Relaxed structures: P-3m1 HfSe2(0001) on C2/c LaNbO4(110)

8 cells of HfSe2(0001) on 3 of LaNbO4(110), with [14-50] along [1-1-2]; the film is strained by +4.1% and −2.5% in the plane and −0.7% along its normal. The learned potential PET-MAD placed the film on the substrate, for up to three pairs of terminations. DFT then relaxed up to 6 Å on each side of the interface, with the rest of the substrate held and the rest of the film rigid, and the same atoms of each slab alone.

The interface (32 Hf, 24 La, 24 Nb, 96 O and 64 Se atoms), relaxed in r2SCAN+rVV10:
240
Lattice="-7.5848 6.3679 0 -7.9931 -6.3679 0 0 0 57.6" pbc="T T F"
O -11.475 0.055 7.253
O -6.282 0.055 7.253
O -1.09 0.055 7.253
La -13.037 -1.843 7.577
La -7.844 -1.843 7.577
La -2.652 -1.843 7.577
O -7.003 -4.028 7.889
O -9.396 2.34 7.889
O -4.203 2.34 7.889
O -9.538 -3.375 8.18
O -4.345 -3.375 8.18
O -6.737 2.993 8.18
Nb -8.115 -5.416 8.516
Nb -10.507 0.952 8.516
Nb -5.315 0.952 8.516
O -14.363 -0.371 8.832
O -9.17 -0.371 8.832
O -3.977 -0.371 8.832
O -11.857 -1.847 9.486
O -6.665 -1.846 9.486
O -9.057 4.521 9.486
Nb -10.641 -3.285 9.7
Nb -5.449 -3.285 9.7
Nb -7.841 3.083 9.7
O -9.178 -5.236 10.104
O -11.57 1.132 10.104
O -6.377 1.132 10.104
O -6.517 -4.54 10.652
O -8.909 1.827 10.652
O -3.716 1.827 10.652
O -9.461 -2.556 10.929
O -4.268 -2.556 10.929
O -6.661 3.812 10.929
La -13.27 -0.455 11.051
La -8.078 -0.455 11.051
La -2.885 -0.455 11.051
La -8.271 -4.162 12.329
La -10.663 2.206 12.329
La -5.47 2.206 12.329
O -12.044 -2.099 12.406
O -6.851 -2.099 12.406
O -9.243 4.269 12.406
O -14.925 -0.103 12.836
O -9.732 -0.103 12.836
O -4.54 -0.103 12.836
O -12.329 0.564 13.158
O -7.136 0.564 13.158
O -1.943 0.564 13.158
Nb -10.867 -1.409 13.659
Nb -5.674 -1.409 13.659
Nb -8.066 4.959 13.659
O -9.69 -2.82 13.898
O -4.497 -2.82 13.898
O -6.889 3.548 13.898
O -7.055 -4.227 14.455
O -9.447 2.141 14.455
O -4.255 2.141 14.455
Nb -13.463 0.73 14.693
Nb -8.271 0.73 14.693
Nb -3.078 0.73 14.693
O -12.001 -1.243 15.194
O -6.809 -1.243 15.194
O -1.616 -1.243 15.194
O -14.598 -0.576 15.516
O -9.405 -0.576 15.516
O -4.213 -0.576 15.516
O -12.286 1.42 15.946
O -7.094 1.42 15.946
O -1.901 1.42 15.946
La -8.475 -2.885 16.023
La -10.867 3.483 16.023
La -5.674 3.483 16.023
La -11.071 -0.205 17.318
La -5.878 -0.205 17.318
La -0.686 -0.205 17.318
O -7.259 -4.51 17.395
O -9.652 1.858 17.395
O -4.459 1.858 17.395
O -10.14 -2.515 17.825
O -4.948 -2.514 17.825
O -7.34 3.853 17.825
O -12.737 -1.848 18.148
O -7.544 -1.847 18.148
O -2.352 -1.847 18.148
Nb -6.082 -3.82 18.649
Nb -8.475 2.548 18.649
Nb -3.282 2.548 18.649
O -12.49 1.137 18.887
O -7.298 1.137 18.887
O -2.105 1.137 18.887
O -15.048 -0.271 19.444
O -9.856 -0.271 19.444
O -4.663 -0.271 19.444
Nb -8.679 -1.682 19.682
Nb -3.486 -1.682 19.682
Nb -5.878 4.686 19.682
O -7.217 -3.654 20.184
O -9.609 2.714 20.184
O -4.417 2.714 20.184
O -9.813 -2.987 20.506
O -4.621 -2.987 20.506
O -7.013 3.381 20.506
O -12.694 -0.992 20.936
O -7.502 -0.992 20.936
O -2.309 -0.992 20.936
La -8.888 -5.295 21.027
La -11.28 1.073 21.031
La -6.089 1.074 21.025
La -11.465 -2.624 22.302
La -6.278 -2.624 22.299
La -8.677 3.74 22.295
O -10.089 -0.536 22.43
O -4.899 -0.538 22.421
O -7.284 5.826 22.428
O -13 1.449 22.742
O -7.803 1.456 22.744
O -2.615 1.455 22.735
O -7.969 -4.22 23.208
O -10.354 2.14 23.238
O -5.16 2.138 23.21
Nb -14.104 0.204 23.664
Nb -8.919 0.214 23.672
Nb -3.733 0.216 23.659
O -2.573 -1.273 23.847
O -12.934 -1.273 23.869
O -7.754 -1.272 23.857
O -10.36 -2.73 24.545
O -5.184 -2.735 24.533
O -7.571 3.644 24.519
Nb -9.048 -4.101 24.793
Nb -11.454 2.273 24.817
Nb -6.272 2.263 24.778
O -7.687 -6.03 25.15
O -10.076 0.318 25.169
O -4.895 0.323 25.153
O -7.446 0.909 25.414
O -2.238 0.911 25.419
O -12.619 0.906 25.452
La -11.724 -1.273 25.793
La -6.543 -1.275 25.784
La -8.937 5.104 25.759
O -8.058 -3.252 26.074
O -10.501 3.147 26.101
O -5.293 3.117 26.056
Se -7.238 -5.601 28.735
Se -9.104 -2.404 28.749
Se -5.176 -2.424 28.738
Se -10.932 0.774 28.749
Se -3.128 0.784 28.747
Se -7.026 0.795 28.762
Se -8.854 3.928 28.815
Se -4.99 3.952 28.814
Hf -11.043 -3.433 30.317
Hf -7.178 -3.447 30.27
Hf -9.002 -0.265 30.306
Hf -5.094 -0.254 30.285
Hf -12.899 -0.249 30.324
Hf -1.205 -0.238 30.31
Hf -10.856 2.906 30.31
Hf -6.928 2.917 30.361
Se -7.067 -1.302 31.828
Se -3.182 -1.301 31.837
Se -12.828 1.913 31.843
Se -9.11 -4.466 31.855
Se -10.961 -1.282 31.868
Se -8.927 1.888 31.855
Se -5.002 1.875 31.866
Se -6.871 5.085 31.874
Se -7.187 -5.48 34.943
Se -9.033 -2.296 34.943
Se -5.138 -2.296 34.943
Se -10.878 0.888 34.943
Se -6.983 0.888 34.943
Se -3.089 0.888 34.943
Se -8.828 4.072 34.943
Se -4.934 4.072 34.943
Hf -10.999 -3.329 36.486
Hf -7.104 -3.329 36.486
Hf -12.844 -0.145 36.486
Hf -8.95 -0.145 36.486
Hf -5.055 -0.145 36.486
Hf -1.161 -0.145 36.486
Hf -10.795 3.039 36.486
Hf -6.9 3.039 36.486
Se -9.074 -4.365 38.027
Se -10.919 -1.181 38.027
Se -7.025 -1.181 38.027
Se -3.13 -1.181 38.027
Se -12.764 2.003 38.027
Se -8.87 2.002 38.027
Se -4.976 2.002 38.027
Se -6.821 5.187 38.027
Se -7.187 -5.48 41.092
Se -9.033 -2.296 41.092
Se -5.138 -2.296 41.092
Se -10.878 0.888 41.092
Se -6.983 0.888 41.092
Se -3.089 0.888 41.092
Se -8.828 4.072 41.092
Se -4.934 4.072 41.092
Hf -10.999 -3.329 42.635
Hf -7.104 -3.329 42.635
Hf -12.844 -0.145 42.635
Hf -8.95 -0.145 42.635
Hf -5.055 -0.145 42.635
Hf -1.161 -0.145 42.635
Hf -10.795 3.039 42.635
Hf -6.9 3.039 42.635
Se -9.074 -4.365 44.176
Se -10.919 -1.181 44.176
Se -7.025 -1.181 44.176
Se -3.13 -1.181 44.176
Se -12.764 2.003 44.176
Se -8.87 2.002 44.176
Se -4.976 2.002 44.176
Se -6.821 5.187 44.176
Se -7.152 -5.386 47.276
Se -12.892 -2.202 47.276
Se -8.997 -2.202 47.276
Se -5.103 -2.202 47.276
Se -10.842 0.982 47.276
Se -6.948 0.982 47.276
Se -3.053 0.982 47.276
Se -8.793 4.166 47.276
Hf -10.964 -3.237 48.811
Hf -7.069 -3.237 48.811
Hf -12.809 -0.053 48.811
Hf -8.915 -0.053 48.811
Hf -5.02 -0.053 48.811
Hf -1.126 -0.053 48.811
Hf -10.76 3.131 48.811
Hf -6.865 3.131 48.811
Se -9.034 -4.263 50.348
Se -10.879 -1.079 50.348
Se -6.984 -1.079 50.348
Se -3.09 -1.079 50.348
Se -12.724 2.105 50.348
Se -8.829 2.105 50.348
Se -4.935 2.105 50.348
Se -6.78 5.289 50.348

The strained slab of P-3m1 HfSe2(0001) alone (32 Hf and 64 Se atoms), relaxed in r2SCAN+rVV10:
96
Lattice="-7.5848 6.3679 0 -7.9931 -6.3679 0 0 0 35.84" pbc="T T F"
Se -7.228 -5.596 7.119
Se -9.073 -2.412 7.119
Se -5.179 -2.412 7.119
Se -10.918 0.772 7.119
Se -7.024 0.772 7.119
Se -3.129 0.772 7.119
Se -8.869 3.956 7.119
Se -4.975 3.956 7.119
Hf -11.04 -3.444 8.665
Hf -7.145 -3.443 8.665
Hf -12.885 -0.259 8.664
Hf -8.991 -0.259 8.665
Hf -5.096 -0.26 8.665
Hf -1.202 -0.259 8.665
Hf -10.836 2.925 8.665
Hf -6.941 2.925 8.665
Se -9.114 -4.477 10.21
Se -10.959 -1.293 10.21
Se -7.065 -1.293 10.21
Se -3.17 -1.293 10.21
Se -12.805 1.891 10.21
Se -8.91 1.891 10.21
Se -5.016 1.891 10.21
Se -6.86 5.075 10.21
Se -7.188 -5.492 13.306
Se -9.033 -2.308 13.306
Se -5.138 -2.308 13.306
Se -10.878 0.876 13.306
Se -6.983 0.876 13.306
Se -3.089 0.876 13.306
Se -8.829 4.06 13.306
Se -4.934 4.06 13.306
Hf -10.999 -3.341 14.849
Hf -7.105 -3.341 14.849
Hf -12.844 -0.157 14.849
Hf -8.95 -0.157 14.849
Hf -5.055 -0.157 14.849
Hf -1.161 -0.157 14.849
Hf -10.795 3.027 14.849
Hf -6.9 3.027 14.849
Se -9.074 -4.378 16.39
Se -10.919 -1.194 16.39
Se -7.025 -1.194 16.39
Se -3.131 -1.194 16.39
Se -12.765 1.99 16.39
Se -8.87 1.99 16.39
Se -4.976 1.99 16.39
Se -6.821 5.174 16.39
Se -7.188 -5.492 19.456
Se -9.033 -2.308 19.456
Se -5.138 -2.308 19.456
Se -10.878 0.876 19.456
Se -6.983 0.876 19.456
Se -3.089 0.876 19.456
Se -8.829 4.06 19.456
Se -4.934 4.06 19.456
Hf -10.999 -3.341 20.998
Hf -7.105 -3.341 20.998
Hf -12.844 -0.157 20.998
Hf -8.95 -0.157 20.998
Hf -5.055 -0.157 20.998
Hf -1.161 -0.157 20.998
Hf -10.795 3.027 20.998
Hf -6.9 3.027 20.998
Se -9.074 -4.378 22.54
Se -10.919 -1.194 22.54
Se -7.025 -1.194 22.54
Se -3.131 -1.194 22.54
Se -12.765 1.99 22.54
Se -8.87 1.99 22.54
Se -4.976 1.99 22.54
Se -6.821 5.174 22.54
Se -7.152 -5.399 25.639
Se -12.892 -2.215 25.639
Se -8.998 -2.215 25.639
Se -5.103 -2.215 25.639
Se -10.843 0.969 25.639
Se -6.948 0.969 25.639
Se -3.054 0.969 25.639
Se -8.793 4.153 25.639
Hf -10.964 -3.25 27.175
Hf -7.07 -3.25 27.175
Hf -12.809 -0.066 27.175
Hf -8.915 -0.066 27.175
Hf -5.02 -0.066 27.175
Hf -1.126 -0.066 27.175
Hf -10.76 3.118 27.175
Hf -6.866 3.118 27.175
Se -9.034 -4.275 28.712
Se -10.879 -1.091 28.712
Se -6.985 -1.091 28.712
Se -3.09 -1.091 28.712
Se -12.724 2.093 28.712
Se -8.83 2.093 28.712
Se -4.935 2.093 28.712
Se -6.78 5.277 28.712
